Relaxed crystal structures

TiS2 (P-3m1), no spin, relaxed in r2SCAN:
{"group": "P-3m1", "cell": {"a": 3.424, "c": 5.965}, "sites": [["Ti", "1a", 0, 0, 0], ["S", "2d", "1/3", "2/3", 0.2348]]}

LiFe2I6 (C2/c), relaxed in r2SCAN:
{"group": "C2/c", "cell": {"a": 10.761, "b": 10.268, "c": 14.199, "beta": 109.96}, "sites": [["Li", "4e", 0, 0.1743, 0.25], ["Fe", "8f", 0.2359, 0.1482, 0.9262], ["I", "8f", 0.0585, 0.328, 0.9115], ["I", "8f", 0.1356, 0.0742, 0.4386], ["I", "8f", 0.196, 0.3469, 0.2297]]}

LiI (Fm-3m), no spin, relaxed in r2SCAN:
{"group": "Fm-3m", "cell": {"a": 6.023}, "sites": [["Li", "4a", 0, 0, 0], ["I", "4b", 0.5, 0.5, 0.5]]}

EuSnI4 (P21), relaxed in r2SCAN:
{"group": "P2_1", "cell": {"a": 7.765, "b": 8.138, "c": 8.115, "beta": 97.87}, "sites": [["Eu", "2a", 0.3085, 0.04, 0.9444], ["Sn", "2a", 0.7458, 0.9481, 0.601], ["I", "2a", 0.0752, 0.3534, 0.0597], ["I", "2a", 0.4102, 0.7538, 0.2399], ["I", "2a", 0.9106, 0.6252, 0.4309], ["I", "2a", 0.5625, 0.2239, 0.2559]]}
